Sc2Co3Cu3Au (Cm)

This crystal was derived from Sc2Co3Cu4 (Fmmm; itself a constructed crystal) by replacing 25% of the Cu by Au in an ordered pattern.

Method
VASP relaxed the cell in r2SCAN, with PBE PAW potentials (Sc_sv, Co, Cu, Au), a 500 eV cutoff, Gaussian smearing of 0.1 eV. A copy was also relaxed with PBEsol (Quantum ESPRESSO) and the machine-learned potential MACE-MPA-0.

Computing times, on virtual CPUs of a shared Intel Xeon server
Method | k-points | One run
r2SCAN (VASP) | 8×8×8 | not given
PBEsol (Quantum ESPRESSO) | 8×8×8 | 19 min on 16 CPUs
MACE-MPA-0 | n/a | under 1 s on 1 CPU
One run is the wall time to compute the 9-atom cell from scratch, at fixed geometry with those k-points, plus any analysis of its bands, orbitals and charges, which differs between methods.

A machine-learned potential finds that this structure, once disturbed, distorts and gains at least 11 meV per atom. r2SCAN tends to overstate a metal's moments. The density of states is a broadened average over interpolated bands, and can be 20% or more from the value at the Fermi level itself. The spins were started parallel, and another order may lie lower.

Properties
Formation energy (eV/atom): r2SCAN gives −0.308, PBEsol gives −0.297, MACE-MPA-0 gives −0.277
Spin moment per atom (μB): r2SCAN gives 0.38, PBEsol gives 0.35
Volume per atom (Å³): r2SCAN gives 13.95, PBEsol gives 13.43, MACE-MPA-0 gives 14.14
Density of states within 0.4 eV of E_F (states/eV per atom): r2SCAN gives 0.53, PBEsol gives 0.72

It has no band gap in r2SCAN.

Stability
At 0 K, MACE-MPA-0 finds it unstable against strain.

Structure
The crystal is monoclinic (Cm). Its primitive cell in POSCAR format:
Sc2Co3Cu3Au
1.0
0 4.1993 6.4344
2.3556 0.0407 6.4071
2.3556 4.1586 0.0273
Sc Co Au Cu
2 3 1 3
Direct
0.3776 0.3761 0.6239
0.6199 0.6253 0.3747
0.9971 0.9972 0.0028
0.9962 0.9986 0.5044
0.4992 0.4956 0.0014
0.3384 0.0199 0.9801
0.6756 0.9896 0.0104
0.0021 0.3364 0.6636
0.9937 0.6613 0.3387